Relaxed crystal structures

Rb2Zn3SiP4 (C222), relaxed in r2SCAN+rVV10:
{"group": "C222", "cell": {"a": 5.573, "b": 14.238, "c": 5.558}, "sites": [["Rb", "4k", 0.25, 0.25, 0.2417], ["Zn", "2a", 0, 0, 0], ["Zn", "2b", 0, 0.5, 0], ["Zn", "2c", 0.5, 0, 0.5], ["Si", "2d", 0, 0, 0.5], ["P", "8l", 0.2323, 0.0985, 0.7317]]}

Cs2SiAsP (C2/m), relaxed in r2SCAN+rVV10:
{"group": "I2/m", "cell": {"a": 7.482, "b": 6.287, "c": 14.275, "beta": 93.16}, "sites": [["Cs", "4i", 0.1574, 0, 0.3453], ["Cs", "4i", 0.3347, 0, 0.858], ["Si", "4g", 0, 0.2418, 0], ["P", "4i", 0.1612, 0, 0.087], ["As", "4i", 0.3501, 0, 0.5911]]}

Cs4SnSiP4 (I222), relaxed in r2SCAN+rVV10:
{"group": "I222", "cell": {"a": 7.468, "b": 14.228, "c": 6.486}, "sites": [["Cs", "8k", 0.1567, 0.3506, 0.246], ["Si", "2a", 0, 0, 0], ["Sn", "2c", 0, 0, 0.5], ["P", "8k", 0.1619, 0.0917, 0.2246]]}

Cs4SnSiP4 (C2), relaxed in r2SCAN+rVV10:
{"group": "I2", "cell": {"a": 6.489, "b": 7.47, "c": 14.161, "beta": 94.28}, "sites": [["Cs", "4c", 0.2259, 0.1567, 0.3505], ["Cs", "4c", 0.2665, 0.8467, 0.6502], ["Si", "2a", 0, 0.0035, 0], ["Sn", "2b", 0.5, 0.0016, 0], ["P", "4c", 0.2401, 0.1648, 0.092], ["P", "4c", 0.2089, 0.842, 0.907]]}

Cs2SiSbP (P-1), relaxed in r2SCAN+rVV10:
{"group": "P-1", "cell": {"a": 7.707, "b": 6.584, "c": 8.038, "alpha": 72.76, "beta": 70.01, "gamma": 91.91}, "sites": [["Cs", "2i", 0.8086, 0.6347, 0.6672], ["Cs", "2i", 0.4675, 0.112, 0.7419], ["Si", "2i", -0.0003, 0.2257, 0.0005], ["P", "2i", 0.0783, 0.9367, 0.1795], ["Sb", "2i", 0.7577, 0.4198, 0.197]]}

Cs2SiAsP (P-1), relaxed in r2SCAN+rVV10:
{"group": "P-1", "cell": {"a": 7.496, "b": 6.285, "c": 8.254, "alpha": 71.15, "beta": 66.67, "gamma": 90.33}, "sites": [["Cs", "2i", 0.8079, 0.6357, 0.6892], ["Cs", "2i", 0.4756, 0.1255, 0.7166], ["Si", "2i", -0.0003, 0.2417, 0.0002], ["P", "2i", 0.0738, 0.9254, 0.1759], ["As", "2i", 0.7616, 0.4202, 0.185]]}

Cs4HfSiP4 (C2), relaxed in r2SCAN+rVV10:
{"group": "I2", "cell": {"a": 6.241, "b": 7.662, "c": 14.161, "beta": 92.4}, "sites": [["Cs", "4c", 0.2328, 0.157, 0.3479], ["Cs", "4c", 0.2582, 0.8607, 0.6532], ["Si", "2a", 0, 0.0102, 0], ["Hf", "2b", 0.5, 0.0099, 0], ["P", "4c", 0.2356, 0.1774, 0.0914], ["P", "4c", 0.2176, 0.8436, 0.9079]]}

Cs4SnSiP4 (I222), relaxed in r2SCAN:
{"group": "I222", "cell": {"a": 6.522, "b": 7.579, "c": 14.359}, "sites": [["Cs", "8k", 0.2466, 0.3404, 0.1486], ["Sn", "2a", 0, 0, 0], ["Si", "2b", 0.5, 0, 0], ["P", "8k", 0.2246, 0.341, 0.4091]]}

Cs4SnSiP4 (P-42m), relaxed in r2SCAN+rVV10:
{"group": "P-42m", "cell": {"a": 7.304, "c": 6.496}, "sites": [["Cs", "4n", 0.3094, 0.3094, 0.7471], ["Si", "1a", 0, 0, 0], ["Sn", "1c", 0, 0, 0.5], ["P", "4n", 0.1724, 0.1724, 0.2258]]}

Cs4SnSiP4 (C2), relaxed in r2SCAN+rVV10:
{"group": "I2", "cell": {"a": 7.055, "b": 8.615, "c": 12.752, "beta": 88.58}, "sites": [["Cs", "4c", 0.3576, 0.68, 0.1333], ["Cs", "4c", 0.6358, 0.1441, 0.1847], ["Si", "2a", 0, 0.0735, 0], ["Sn", "2a", 0, 0.4348, 0], ["P", "4c", 0.1854, 0.2302, 0.0924], ["P", "4c", 0.902, 0.8497, 0.0707]]}
